Relaxed crystal structures

SrSbO3 (P21/c), relaxed in r2SCAN:
{"group": "P2_1/n", "cell": {"a": 5.834, "b": 5.923, "c": 8.285, "beta": 89.8}, "sites": [["Sr", "4e", 0.0098, 0.5406, 0.2501], ["Sb", "2a", 0, 0, 0], ["Sb", "2d", 0, 0, 0.5], ["O", "4e", 0.915, 0.9731, 0.2662], ["O", "4e", 0.225, 0.3043, 0.0429], ["O", "4e", 0.309, 0.7751, 0.0474]]}

LiSr2Nb5O10 (Cmc21), relaxed in r2SCAN:
{"group": "Cmc2_1", "cell": {"a": 14.679, "b": 5.118, "c": 12.294}, "sites": [["Sr", "8b", 0.1726, -0.0035, 0], ["Li", "4a", 0, 0.4393, 0.9797], ["Nb", "4a", 0, 0.6412, 0.2471], ["Nb", "8b", 0.1992, 0.6443, 0.2503], ["Nb", "8b", 0.4012, 0.6471, 0.2496], ["O", "4a", 0, 0.3105, 0.1402], ["O", "8b", 0.2022, 0.3163, 0.1428], ["O", "8b", 0.4013, 0.3077, 0.1473], ["O", "4a", 0, 0.3162, 0.3549], ["O", "8b", 0.202, 0.3173, 0.3572], ["O", "8b", 0.404, 0.3028, 0.3545]]}

LiSr2Nb5O10 (P21), relaxed in r2SCAN:
{"group": "P2_1", "cell": {"a": 5.087, "b": 12.349, "c": 7.766, "beta": 108.99}, "sites": [["Sr", "2a", 0.2086, 0, 0.2976], ["Sr", "2a", 0.7966, 0.0088, 0.7049], ["Li", "2a", 0.5146, 0.9721, 0.0106], ["Nb", "2a", 0.6443, 0.2514, 0.1057], ["Nb", "2a", 0.8446, 0.2543, 0.5035], ["Nb", "2a", 0.045, 0.2535, 0.9061], ["Nb", "2a", 0.2438, 0.2537, 0.3038], ["Nb", "2a", 0.4413, 0.2536, 0.7054], ["O", "2a", 0.3111, 0.1462, 0.1042], ["O", "2a", 0.508, 0.1476, 0.5028], ["O", "2a", 0.7085, 0.1464, 0.9065], ["O", "2a", 0.9098, 0.15, 0.3059], ["O", "2a", 0.1131, 0.1508, 0.7044], ["O", "2a", 0.3145, 0.3613, 0.103], ["O", "2a", 0.5067, 0.3603, 0.5022], ["O", "2a", 0.7053, 0.3615, 0.9085], ["O", "2a", 0.907, 0.3566, 0.3027], ["O", "2a", 0.1159, 0.3586, 0.707]]}

NaSr2Ta5O10 (P21/m), relaxed in r2SCAN:
{"group": "P2_1/m", "cell": {"a": 5.076, "b": 12.49, "c": 7.733, "beta": 109.1}, "sites": [["Na", "2a", 0, 0, 0], ["Sr", "4f", 0.4037, 0.0047, 0.7003], ["Ta", "2e", 0.1587, 0.25, 0.5034], ["Ta", "2e", 0.3601, 0.25, 0.906], ["Ta", "2e", 0.5613, 0.25, 0.3041], ["Ta", "2e", 0.7623, 0.25, 0.7052], ["Ta", "2e", 0.9614, 0.25, 0.1053], ["O", "4f", 0.0893, 0.146, 0.7056], ["O", "4f", 0.1034, 0.6464, 0.696], ["O", "4f", 0.2959, 0.1441, 0.106], ["O", "4f", 0.3055, 0.644, 0.0941], ["O", "4f", 0.4949, 0.1437, 0.5021]]}

Sr2Nb2SiO7 (Pmc21), relaxed in r2SCAN:
{"group": "Pmc2_1", "cell": {"a": 11.136, "b": 5.83, "c": 5.02}, "sites": [["Nb", "2a", 0, 0.1256, 0.3358], ["Nb", "2a", 0, 0.6273, 0.333], ["O", "4c", 0.1164, 0.1204, 0.0006], ["O", "4c", 0.1189, 0.6173, 0.0017], ["Sr", "4c", 0.2837, 0.2933, 0.2088], ["O", "4c", 0.376, 0.2995, 0.703], ["Si", "2b", 0.5, 0.1688, 0.7503], ["O", "2b", 0.5, 0.0766, 0.0712]]}

Sr2Nb2SiO7 (P21), relaxed in r2SCAN:
{"group": "P2_1", "cell": {"a": 11.206, "b": 5.025, "c": 5.81, "beta": 96.41}, "sites": [["Nb", "2a", 0.0013, 0.3343, 0.8762], ["Nb", "2a", -0.0022, 0.333, 0.3732], ["O", "2a", 0.1226, -0.0018, 0.9043], ["O", "2a", 0.1206, -0.0009, 0.4006], ["O", "2a", 0.8867, 0.0013, 0.8494], ["O", "2a", 0.8852, 0.0017, 0.3536], ["Sr", "2a", 0.2795, 0.2127, 0.6772], ["Sr", "2a", 0.288, 0.7541, 0.2362], ["O", "2a", 0.3756, 0.7227, 0.6726], ["O", "2a", 0.3755, 0.235, 0.2776], ["Si", "2a", 0.5002, 0.7728, 0.8278], ["O", "2a", 0.4969, 0.0903, 0.927]]}

Sr2Nb2SiO7 (Pca21), relaxed in r2SCAN:
{"group": "Pca2_1", "cell": {"a": 11.616, "b": 11.003, "c": 5.057}, "sites": [["Sr", "4a", 0.0771, 0.2163, 0], ["Sr", "4a", 0.1342, 0.789, 0.021], ["Nb", "4a", 0.0635, 0.4979, 0.6295], ["Nb", "4a", 0.1875, 0.4951, 0.1319], ["Si", "4a", 0.1668, 0.0196, 0.5317], ["O", "4a", 0.0574, 0.3805, 0.2991], ["O", "4a", 0.0591, 0.1068, 0.4882], ["O", "4a", 0.062, 0.6207, 0.2969], ["O", "4a", 0.1474, 0.875, 0.5145], ["O", "4a", 0.1872, 0.3775, 0.7993], ["O", "4a", 0.1909, 0.6132, 0.7954], ["O", "4a", 0.2244, 0.0542, 0.8265]]}

Sr3CaNb4Si2O14 (P21), relaxed in SCAN:
{"group": "P2_1", "cell": {"a": 10.953, "b": 5.023, "c": 11.622, "beta": 84.74}, "sites": [["Ca", "2a", 0.2362, -0.0226, 0.083], ["Sr", "2a", 0.2071, 0.5173, 0.418], ["Sr", "2a", 0.7946, 0.0381, 0.1443], ["Sr", "2a", 0.7876, 0.5107, 0.3767], ["Nb", "2a", 0.4966, 0.6238, 0.0636], ["Nb", "2a", 0.4993, 0.1286, 0.4366], ["Nb", "2a", 0.4953, 0.1276, 0.1878], ["Nb", "2a", 0.4958, 0.6299, 0.3125], ["Si", "2a", 0.0261, 0.55, 0.1685], ["Si", "2a", 0.0222, 0.0479, 0.333], ["O", "2a", 0.3806, 0.2883, 0.0691], ["O", "2a", 0.3774, 0.799, 0.4531], ["O", "2a", 0.12, 0.504, 0.0585], ["O", "2a", 0.1058, 1.0025, 0.4363], ["O", "2a", 0.6229, 0.291, 0.0531], ["O", "2a", 0.6186, 0.798, 0.4286], ["O", "2a", 0.881, 0.5325, 0.1598], ["O", "2a", 0.8762, 0.0194, 0.3606], ["O", "2a", 0.3735, 0.7957, 0.1966], ["O", "2a", 0.3795, 0.2959, 0.3231], ["O", "2a", 0.6119, 0.7936, 0.1789], ["O", "2a", 0.6175, 0.2921, 0.2984], ["O", "2a", 0.063, 0.8516, 0.2197], ["O", "2a", 0.0552, 0.3516, 0.2796]]}

Sr3YAlNb4SiO14 (P21), relaxed in SCAN:
{"group": "P2_1", "cell": {"a": 10.812, "b": 5.016, "c": 11.586, "beta": 88.43}, "sites": [["Y", "2a", 0.2237, 0.9776, 0.0637], ["Sr", "2a", 0.2055, 0.5088, 0.4209], ["Sr", "2a", 0.7978, 0.0245, 0.1444], ["Sr", "2a", 0.7951, 0.5157, 0.3738], ["Nb", "2a", 0.4952, 0.6229, 0.0638], ["Nb", "2a", 0.4979, 0.1292, 0.4366], ["Nb", "2a", 0.4937, 0.1283, 0.1879], ["Nb", "2a", 0.493, 0.6306, 0.3126], ["Al", "2a", 0.0209, 0.566, 0.1561], ["Si", "2a", 0.0192, 0.0663, 0.3266], ["O", "2a", 0.3768, 0.282, 0.0597], ["O", "2a", 0.378, 0.799, 0.4467], ["O", "2a", 0.1409, 0.5323, 0.0579], ["O", "2a", 0.1125, 0.0049, 0.4281], ["O", "2a", 0.6238, 0.2938, 0.0586], ["O", "2a", 0.6201, 0.7968, 0.434], ["O", "2a", 0.868, 0.5285, 0.1149], ["O", "2a", 0.8747, 0.008, 0.359], ["O", "2a", 0.3685, 0.8018, 0.1867], ["O", "2a", 0.3758, 0.2979, 0.316], ["O", "2a", 0.6104, 0.7929, 0.1866], ["O", "2a", 0.6149, 0.295, 0.305], ["O", "2a", 0.051, 0.9084, 0.2027], ["O", "2a", 0.0297, 0.3866, 0.2903]]}

Sr3YAlNb4SiO14 (P21), relaxed in r2SCAN:
{"group": "P2_1", "cell": {"a": 10.855, "b": 5.025, "c": 11.605, "beta": 88.29}, "sites": [["Y", "2a", 0.2244, 0.9772, 0.0648], ["Sr", "2a", 0.2055, 0.5113, 0.4174], ["Sr", "2a", 0.7976, 0.0237, 0.1433], ["Sr", "2a", 0.7938, 0.5152, 0.3763], ["Nb", "2a", 0.4954, 0.6223, 0.0638], ["Nb", "2a", 0.4981, 0.1292, 0.4366], ["Nb", "2a", 0.4942, 0.128, 0.188], ["Nb", "2a", 0.4934, 0.6306, 0.3126], ["Al", "2a", 0.0203, 0.5661, 0.1549], ["Si", "2a", 0.0182, 0.0666, 0.326], ["O", "2a", 0.3774, 0.2812, 0.0604], ["O", "2a", 0.3782, 0.7986, 0.4469], ["O", "2a", 0.1423, 0.5323, 0.059], ["O", "2a", 0.113, 0.0063, 0.4259], ["O", "2a", 0.6238, 0.2931, 0.0581], ["O", "2a", 0.6195, 0.797, 0.4341], ["O", "2a", 0.8687, 0.5291, 0.1115], ["O", "2a", 0.8746, 0.0074, 0.3603], ["O", "2a", 0.3693, 0.8012, 0.1871], ["O", "2a", 0.3765, 0.2979, 0.3161], ["O", "2a", 0.6107, 0.7927, 0.1861], ["O", "2a", 0.615, 0.2952, 0.3051], ["O", "2a", 0.0497, 0.9087, 0.2019], ["O", "2a", 0.0279, 0.3868, 0.2892]]}

Sr5Ca3Nb8Si4O28 (P1), relaxed in r2SCAN:
{"group": "P1", "cell": {"a": 10.938, "b": 5.016, "c": 11.628, "alpha": 90.11, "beta": 84.89, "gamma": 89.33}, "sites": [["Ca", "1a", 0.2362, 0.9774, 0.083], ["Ca", "1a", 0.7666, 0.4412, 0.9155], ["Ca", "1a", 0.2204, 0.4955, 0.4209], ["Sr", "1a", 0.7945, -0.0102, 0.5852], ["Sr", "1a", 0.8, 0.0043, 0.1453], ["Sr", "1a", 0.2069, 0.5093, 0.8619], ["Sr", "1a", 0.7902, 0.4814, 0.3792], ["Sr", "1a", 0.2134, -0.0175, 0.6216], ["Nb", "1a", 0.5, 0.6017, 0.0632], ["Nb", "1a", 0.5066, 0.0996, 0.9362], ["Nb", "1a", 0.499, 0.1043, 0.4365], ["Nb", "1a", 0.5015, 0.6035, 0.5631], ["Nb", "1a", 0.4979, 0.1053, 0.1879], ["Nb", "1a", 0.5066, 0.6034, 0.8118], ["Nb", "1a", 0.4971, 0.6069, 0.3121], ["Nb", "1a", 0.5049, 0.105, 0.6871], ["Si", "1a", 0.0332, 0.5104, 0.1757], ["Si", "1a", 0.9808, 0.0248, 0.8331], ["Si", "1a", 0.0297, 0.0116, 0.3354], ["Si", "1a", 0.9835, 0.5211, 0.666], ["O", "1a", 0.3846, 0.27, 0.0681], ["O", "1a", 0.6231, 0.7612, 0.9302], ["O", "1a", 0.3765, 0.7728, 0.4524], ["O", "1a", 0.6229, 0.2699, 0.5468], ["O", "1a", 0.1234, 0.4372, 0.0653], ["O", "1a", 0.8828, 0.9806, 0.94], ["O", "1a", 0.113, 0.9349, 0.4359], ["O", "1a", 0.8915, 0.474, 0.5696], ["O", "1a", 0.6267, 0.2649, 0.0536], ["O", "1a", 0.3792, 0.771, 0.9472], ["O", "1a", 0.6192, 0.7716, 0.4286], ["O", "1a", 0.3811, 0.2765, 0.5709], ["O", "1a", 0.8877, 0.493, 0.1675], ["O", "1a", 0.1249, 0.0004, 0.8476], ["O", "1a", 0.883, -0.0075, 0.3632], ["O", "1a", 0.1281, 0.4836, 0.6304], ["O", "1a", 0.3764, 0.778, 0.195], ["O", "1a", 0.6293, 0.2672, 0.8017], ["O", "1a", 0.378, 0.2786, 0.3229], ["O", "1a", 0.622, 0.7688, 0.6765], ["O", "1a", 0.6152, 0.768, 0.1797], ["O", "1a", 0.3901, 0.2713, 0.8213], ["O", "1a", 0.6188, 0.2665, 0.3001], ["O", "1a", 0.3839, 0.7699, 0.7013], ["O", "1a", 0.0663, 0.8237, 0.2165], ["O", "1a", 0.9485, 0.3322, 0.7832], ["O", "1a", 0.0662, 0.3232, 0.2908], ["O", "1a", 0.9564, 0.8306, 0.7189]]}

Sr3LaAlNb4SiO14 (P21), relaxed in SCAN:
{"group": "P2_1", "cell": {"a": 10.948, "b": 5.038, "c": 11.61, "beta": 90.78}, "sites": [["Sr", "2a", 0.2023, -0.0098, 0.1461], ["Sr", "2a", 0.2035, 0.5, 0.3694], ["Sr", "2a", 0.2111, 0.0138, 0.5765], ["La", "2a", 0.2167, 0.5052, 0.9329], ["Al", "2a", 0.0188, 0.9695, 0.8366], ["Nb", "2a", 0.4957, 0.8822, 0.6873], ["Nb", "2a", 0.4964, 0.3822, 0.8118], ["Nb", "2a", 0.4971, 0.8844, 0.9361], ["Nb", "2a", 0.4984, 0.385, 0.5632], ["Si", "2a", 0.0192, 0.4669, 0.6667], ["O", "2a", 0.0376, 0.1531, 0.7061], ["O", "2a", 0.0477, 0.6351, 0.788], ["O", "2a", 0.112, 0.5322, 0.5656], ["O", "2a", 0.1251, 0.0101, 0.3621], ["O", "2a", 0.136, 0.4975, 0.1329], ["O", "2a", 0.1261, 0.0338, 0.943], ["O", "2a", 0.3746, 0.7105, 0.8131], ["O", "2a", 0.3778, 0.7175, 0.0599], ["O", "2a", 0.3787, 0.2147, 0.6864], ["O", "2a", 0.3812, 0.7164, 0.5565], ["O", "2a", 0.3796, 0.2185, 0.4365], ["O", "2a", 0.3806, 0.2184, 0.9401], ["O", "2a", 0.385, 0.7184, 0.3078], ["O", "2a", 0.3878, 0.2175, 0.1878]]}

Sr3LaAlNb4SiO14 (P21), relaxed in r2SCAN:
{"group": "P2_1", "cell": {"a": 10.989, "b": 5.046, "c": 11.63, "beta": 90.82}, "sites": [["Sr", "2a", 0.2029, -0.0098, 0.1456], ["Sr", "2a", 0.2044, 0.499, 0.3701], ["Sr", "2a", 0.2112, 0.0111, 0.578], ["La", "2a", 0.2168, 0.5064, 0.9323], ["Al", "2a", 0.0187, 0.9687, 0.8372], ["Nb", "2a", 0.4957, 0.8811, 0.6872], ["Nb", "2a", 0.4965, 0.3811, 0.8117], ["Nb", "2a", 0.4972, 0.8835, 0.9361], ["Nb", "2a", 0.4984, 0.384, 0.5632], ["Si", "2a", 0.0189, 0.4657, 0.6669], ["O", "2a", 0.0374, 0.1524, 0.7068], ["O", "2a", 0.0478, 0.6346, 0.788], ["O", "2a", 0.1118, 0.5301, 0.5659], ["O", "2a", 0.125, 0.009, 0.3619], ["O", "2a", 0.1355, 0.4972, 0.1316], ["O", "2a", 0.1267, 0.0309, 0.9429], ["O", "2a", 0.3749, 0.7097, 0.813], ["O", "2a", 0.3781, 0.7166, 0.0599], ["O", "2a", 0.3792, 0.2135, 0.6861], ["O", "2a", 0.3814, 0.7154, 0.5565], ["O", "2a", 0.38, 0.2175, 0.4363], ["O", "2a", 0.3812, 0.2175, 0.9398], ["O", "2a", 0.3852, 0.717, 0.3078], ["O", "2a", 0.3879, 0.2163, 0.1878]]}
